Relaxed structures from a DFT study of cyclo[CH2CH2CH2CHCH] adsorbed on Si-terminated Mo3Si(110)

They can include metastable forms and reference structures, such as a clean host or a free molecule. Learned potentials proposed many of the starting structures, and made any amorphous part.

A slab (C5H8Mo48Si24), relaxed in rev-vdW-DF2 with the first 32 atoms held:
85
Lattice="11.9807 0 0 -3.9936 11.2955 0 0 0 25" pbc="T T F"
Si 5.99 0 6
Si 9.984 1.412 6
Si 1.997 2.824 6
Si 5.99 4.236 6
Si -1.997 5.648 6
Si 1.997 7.06 6
Si 5.99 8.472 6
Si -1.997 9.884 6
Mo 0.499 0.706 6.865
Mo 3.494 0.706 6.865
Mo -0.499 3.53 6.865
Mo 8.486 3.53 6.865
Mo 4.493 6.354 6.865
Mo 7.488 6.354 6.865
Mo 0.499 9.178 6.865
Mo 3.494 9.178 6.865
Mo 7.987 0.706 7.729
Mo 5.99 2.118 7.729
Mo 3.994 3.53 7.729
Mo 1.997 4.942 7.729
Mo 0 6.354 7.729
Mo -1.997 7.766 7.729
Mo 7.987 9.178 7.729
Mo 5.99 10.589 7.729
Mo 1.498 2.118 8.594
Mo 10.483 2.118 8.594
Mo 6.489 4.942 8.594
Mo 9.485 4.942 8.594
Mo 2.496 7.766 8.594
Mo 5.491 7.766 8.594
Mo -1.498 10.589 8.594
Mo 1.498 10.589 8.594
Si 0.01 0.014 9.439
Si 3.983 1.396 9.439
Si 7.997 2.837 9.437
Si -0.01 4.222 9.438
Si 4.002 5.662 9.437
Si 7.979 7.047 9.441
Si 0.01 8.487 9.438
Si 3.984 9.87 9.438
Mo 9.425 0.621 10.318
Mo 6.549 0.791 10.318
Mo 5.431 3.445 10.312
Mo 2.556 3.614 10.316
Mo 1.437 6.27 10.317
Mo -1.439 6.441 10.313
Mo -2.557 9.092 10.323
Mo 6.551 9.261 10.317
Mo 1.997 0.706 11.165
Mo 0.001 2.119 11.163
Mo 9.984 3.529 11.161
Mo 7.985 4.941 11.165
Mo 5.99 6.352 11.161
Mo 3.993 7.765 11.162
Mo 1.997 9.18 11.163
Mo 0 10.59 11.165
Mo 4.457 2.067 12.103
Mo 7.531 2.186 12.105
Mo 0.46 4.875 12.105
Mo 3.543 5.003 12.101
Mo 8.437 7.696 12.12
Mo -0.452 7.832 12.103
Mo 4.443 10.53 12.106
Mo 7.534 10.656 12.105
Si 6.033 0.068 12.691
Si 9.938 1.35 12.688
Si 2.046 2.886 12.689
Si 5.951 4.185 12.697
Si -1.937 5.709 12.671
Si 1.954 6.995 12.688
Si 6.027 8.544 12.68
Si -2.044 9.816 12.693
H 7.854 6.761 14.497
H 8.434 3.532 14.888
H 5.362 6.069 15.377
H 9.648 5.524 15.545
C 6.346 5.619 15.521
C 7.619 6.414 15.536
H 5.811 3.529 15.698
C 6.58 4.303 15.676
C 8.05 4.007 15.815
C 8.673 5.406 16.043
H 7.556 7.331 16.142
H 8.267 3.302 16.632
H 8.838 5.563 17.12

A slab (C5H8Mo48Si24), relaxed in rev-vdW-DF2 with the first 32 atoms held:
85
Lattice="11.9807 0 0 -3.9936 11.2955 0 0 0 25" pbc="T T F"
Si 5.99 0 6
Si 9.984 1.412 6
Si 1.997 2.824 6
Si 5.99 4.236 6
Si -1.997 5.648 6
Si 1.997 7.06 6
Si 5.99 8.472 6
Si -1.997 9.884 6
Mo 0.499 0.706 6.865
Mo 3.494 0.706 6.865
Mo -0.499 3.53 6.865
Mo 8.486 3.53 6.865
Mo 4.493 6.354 6.865
Mo 7.488 6.354 6.865
Mo 0.499 9.178 6.865
Mo 3.494 9.178 6.865
Mo 7.987 0.706 7.729
Mo 5.99 2.118 7.729
Mo 3.994 3.53 7.729
Mo 1.997 4.942 7.729
Mo 0 6.354 7.729
Mo -1.997 7.766 7.729
Mo 7.987 9.178 7.729
Mo 5.99 10.589 7.729
Mo 1.498 2.118 8.594
Mo 10.483 2.118 8.594
Mo 6.489 4.942 8.594
Mo 9.485 4.942 8.594
Mo 2.496 7.766 8.594
Mo 5.491 7.766 8.594
Mo -1.498 10.589 8.594
Mo 1.498 10.589 8.594
Si 3.978 1.397 9.438
Si 8.005 2.827 9.444
Si -0.011 4.231 9.427
Si 4.002 5.659 9.43
Si 7.972 7.045 9.437
Si 0.001 8.484 9.439
Si 3.993 9.873 9.439
Si -3.986 11.294 9.443
Mo 9.476 0.601 10.34
Mo 6.551 0.79 10.309
Mo 5.432 3.44 10.311
Mo 2.558 3.614 10.32
Mo 1.436 6.268 10.317
Mo -1.44 6.436 10.317
Mo -2.583 9.114 10.315
Mo 6.562 9.268 10.325
Mo 0.017 2.132 11.118
Mo 1.984 0.698 11.177
Mo 9.991 3.537 11.158
Mo 7.981 4.931 11.162
Mo 5.982 6.345 11.155
Mo 3.989 7.751 11.157
Mo 1.988 9.169 11.157
Mo -0.002 10.585 11.156
Mo 4.446 2.058 12.102
Mo 7.524 2.168 12.109
Mo 0.451 4.873 12.104
Mo 3.54 5.004 12.098
Mo 8.422 7.689 12.081
Mo -0.456 7.822 12.109
Mo 4.415 10.468 12.053
Mo 7.574 10.74 12.339
Si 6.031 0.061 12.682
Si 9.91 1.41 12.685
Si 2.029 2.879 12.69
Si 5.943 4.165 12.685
Si -1.958 5.713 12.686
Si 1.948 6.988 12.69
Si 6.045 8.539 12.667
Si -2.03 9.787 12.676
C 10.886 0.892 14.413
H -0.451 1.781 14.496
C 7.636 10.891 14.555
H 4.845 10.274 14.761
H -3.291 11.026 14.822
H 8.83 1.407 15.165
H 6.849 8.944 15.254
C 9.726 0.829 15.444
C 6.862 10.008 15.541
C 5.464 10.633 15.611
H 10.118 1.258 16.384
H 7.342 10.066 16.536
H 4.914 10.389 16.53

A slab (C5H8Mo48Si24), relaxed in rev-vdW-DF2 with the first 32 atoms held:
85
Lattice="11.9807 0 0 -3.9936 11.2955 0 0 0 25" pbc="T T F"
Si 5.99 0 6
Si 9.984 1.412 6
Si 1.997 2.824 6
Si 5.99 4.236 6
Si -1.997 5.648 6
Si 1.997 7.06 6
Si 5.99 8.472 6
Si -1.997 9.884 6
Mo 0.499 0.706 6.865
Mo 3.494 0.706 6.865
Mo -0.499 3.53 6.865
Mo 8.486 3.53 6.865
Mo 4.493 6.354 6.865
Mo 7.488 6.354 6.865
Mo 0.499 9.178 6.865
Mo 3.494 9.178 6.865
Mo 7.987 0.706 7.729
Mo 5.99 2.118 7.729
Mo 3.994 3.53 7.729
Mo 1.997 4.942 7.729
Mo 0 6.354 7.729
Mo -1.997 7.766 7.729
Mo 7.987 9.178 7.729
Mo 5.99 10.589 7.729
Mo 1.498 2.118 8.594
Mo 10.483 2.118 8.594
Mo 6.489 4.942 8.594
Mo 9.485 4.942 8.594
Mo 2.496 7.766 8.594
Mo 5.491 7.766 8.594
Mo -1.498 10.589 8.594
Mo 1.498 10.589 8.594
Si 0.01 0.014 9.431
Si 3.984 1.41 9.434
Si 7.985 2.843 9.446
Si -0.008 4.215 9.437
Si 3.987 5.65 9.443
Si 7.984 7.046 9.431
Si 0.01 8.478 9.439
Si 3.986 9.867 9.436
Mo 9.423 0.619 10.312
Mo 6.552 0.79 10.308
Mo 5.395 3.487 10.346
Mo 2.556 3.631 10.335
Mo 1.462 6.252 10.313
Mo -1.439 6.435 10.317
Mo -2.556 9.088 10.318
Mo 6.551 9.265 10.313
Mo 5.998 6.371 11.128
Mo 1.982 0.696 11.151
Mo -0.004 2.107 11.159
Mo 9.977 3.52 11.162
Mo 7.994 4.953 11.165
Mo 3.99 7.752 11.162
Mo 1.995 9.174 11.152
Mo -0.005 10.577 11.155
Mo 4.386 1.978 12.028
Mo 7.525 2.165 12.107
Mo 0.451 4.848 12.08
Mo 8.439 7.699 12.108
Mo -0.46 7.823 12.113
Mo 4.449 10.526 12.101
Mo 7.534 10.654 12.101
Mo 3.635 5.13 12.328
Si 6.031 0.058 12.685
Si 9.935 1.341 12.685
Si 2.057 2.892 12.691
Si 6.02 4.161 12.698
Si -1.942 5.707 12.687
Si 1.914 6.999 12.675
Si 6.034 8.532 12.677
Si -2.047 9.815 12.688
C 5.076 4.643 14.439
C 3.699 5.269 14.515
H 6.53 6.291 14.547
H 4.062 7.433 14.622
H 5.049 3.614 14.832
H 2.946 4.606 14.952
C 6.03 5.577 15.225
C 3.859 6.584 15.296
H 6.822 5.002 15.727
H 2.948 6.826 15.863
C 5.094 6.339 16.176
H 5.545 7.267 16.562
H 4.829 5.704 17.038

A slab (C5H8Mo48Si24), relaxed in rev-vdW-DF2 with the first 32 atoms held:
85
Lattice="11.9807 0 0 -3.9936 11.2955 0 0 0 25" pbc="T T F"
Si 5.99 0 6
Si 9.984 1.412 6
Si 1.997 2.824 6
Si 5.99 4.236 6
Si -1.997 5.648 6
Si 1.997 7.06 6
Si 5.99 8.472 6
Si -1.997 9.884 6
Mo 0.499 0.706 6.865
Mo 3.494 0.706 6.865
Mo -0.499 3.53 6.865
Mo 8.486 3.53 6.865
Mo 4.493 6.354 6.865
Mo 7.488 6.354 6.865
Mo 0.499 9.178 6.865
Mo 3.494 9.178 6.865
Mo 7.987 0.706 7.729
Mo 5.99 2.118 7.729
Mo 3.994 3.53 7.729
Mo 1.997 4.942 7.729
Mo 0 6.354 7.729
Mo -1.997 7.766 7.729
Mo 7.987 9.178 7.729
Mo 5.99 10.589 7.729
Mo 1.498 2.118 8.594
Mo 10.483 2.118 8.594
Mo 6.489 4.942 8.594
Mo 9.485 4.942 8.594
Mo 2.496 7.766 8.594
Mo 5.491 7.766 8.594
Mo -1.498 10.589 8.594
Mo 1.498 10.589 8.594
Si 0.015 0.016 9.436
Si 3.986 1.401 9.433
Si 7.996 2.84 9.434
Si -0.01 4.229 9.438
Si 4.003 5.661 9.432
Si 0.008 8.49 9.434
Si 3.992 9.87 9.438
Si 7.986 7.055 9.454
Mo 9.425 0.621 10.314
Mo 6.551 0.793 10.315
Mo 5.433 3.447 10.322
Mo 2.557 3.617 10.316
Mo 1.439 6.27 10.316
Mo -1.46 6.453 10.312
Mo -2.563 9.086 10.331
Mo 6.575 9.246 10.306
Mo 2.003 0.715 11.158
Mo 0.004 2.128 11.158
Mo 9.983 3.529 11.152
Mo 7.984 4.951 11.171
Mo 5.994 6.349 11.161
Mo 3.994 7.765 11.157
Mo 2.006 9.185 11.157
Mo 0.004 10.597 11.158
Mo 4.442 2.046 12.096
Mo 7.532 2.182 12.105
Mo 0.459 4.883 12.108
Mo 3.541 5.009 12.104
Mo -0.435 7.853 12.064
Mo 4.45 10.532 12.105
Mo 7.544 10.676 12.075
Mo 8.416 7.688 12.313
Si 6.029 8.551 12.64
Si 6.04 0.067 12.688
Si 9.94 1.355 12.684
Si 2.044 2.895 12.69
Si 5.944 4.172 12.694
Si -1.932 5.695 12.658
Si 1.955 7.001 12.686
Si -2.045 9.82 12.673
H 7.37 6.305 14.572
H -2.175 7.153 14.895
C 7.633 7.327 14.853
H 7.32 10.19 14.927
C 8.921 7.776 15.006
H 5.7 8.4 15.13
H -2.321 9.816 15.408
C 6.681 8.235 15.61
C -3.023 9.06 15.798
C 7.493 9.527 15.797
H 6.469 7.753 16.584
H 7.212 10.09 16.697
H -2.68 8.812 16.821

A slab (C5H8Mo48Si24), relaxed in rev-vdW-DF2 with the first 32 atoms held:
85
Lattice="11.9807 0 0 -3.9936 11.2955 0 0 0 25" pbc="T T F"
Si 5.99 0 6
Si 9.984 1.412 6
Si 1.997 2.824 6
Si 5.99 4.236 6
Si -1.997 5.648 6
Si 1.997 7.06 6
Si 5.99 8.472 6
Si -1.997 9.884 6
Mo 0.499 0.706 6.865
Mo 3.494 0.706 6.865
Mo -0.499 3.53 6.865
Mo 8.486 3.53 6.865
Mo 4.493 6.354 6.865
Mo 7.488 6.354 6.865
Mo 0.499 9.178 6.865
Mo 3.494 9.178 6.865
Mo 7.987 0.706 7.729
Mo 5.99 2.118 7.729
Mo 3.994 3.53 7.729
Mo 1.997 4.942 7.729
Mo 0 6.354 7.729
Mo -1.997 7.766 7.729
Mo 7.987 9.178 7.729
Mo 5.99 10.589 7.729
Mo 1.498 2.118 8.594
Mo 10.483 2.118 8.594
Mo 6.489 4.942 8.594
Mo 9.485 4.942 8.594
Mo 2.496 7.766 8.594
Mo 5.491 7.766 8.594
Mo -1.498 10.589 8.594
Mo 1.498 10.589 8.594
Si 0.01 0.013 9.438
Si 3.983 1.399 9.437
Si 7.998 2.839 9.439
Si -0.012 4.221 9.438
Si 4.003 5.661 9.438
Si 7.978 7.045 9.439
Si 0.009 8.484 9.441
Si 3.984 9.87 9.437
Mo 9.424 0.622 10.318
Mo 6.549 0.791 10.312
Mo 5.432 3.445 10.316
Mo 2.555 3.615 10.317
Mo 1.435 6.269 10.312
Mo -1.437 6.44 10.323
Mo -2.554 9.092 10.317
Mo 6.549 9.262 10.318
Mo 1.997 0.707 11.162
Mo -0.002 2.117 11.163
Mo 9.983 3.53 11.165
Mo 7.988 4.941 11.165
Mo 5.99 6.352 11.163
Mo 3.995 7.766 11.161
Mo 1.997 9.18 11.165
Mo 0.001 10.59 11.16
Mo 4.451 2.051 12.101
Mo 7.524 2.169 12.104
Mo 0.453 4.875 12.103
Mo 3.545 5.001 12.105
Mo 8.439 7.7 12.105
Mo -0.449 7.836 12.12
Mo 4.443 10.527 12.105
Mo 7.527 10.656 12.106
Si 6.025 0.054 12.697
Si 9.934 1.349 12.691
Si 2.043 2.886 12.688
Si 5.948 4.169 12.689
Si -1.949 5.715 12.693
Si 1.959 6.983 12.67
Si 6.034 8.535 12.688
Si -2.053 9.825 12.68
H 0.241 8.679 14.49
H 3.479 9.256 14.891
H 0.026 11.251 15.375
H 2.028 7.424 15.524
C 0.487 9.015 15.53
C 0.79 10.484 15.52
H 6.557 0.417 15.702
C 2.106 10.722 15.676
C 2.894 9.447 15.815
C 1.799 8.374 16.032
H -0.394 8.753 16.137
H 3.626 9.486 16.637
H 1.709 8.152 17.107
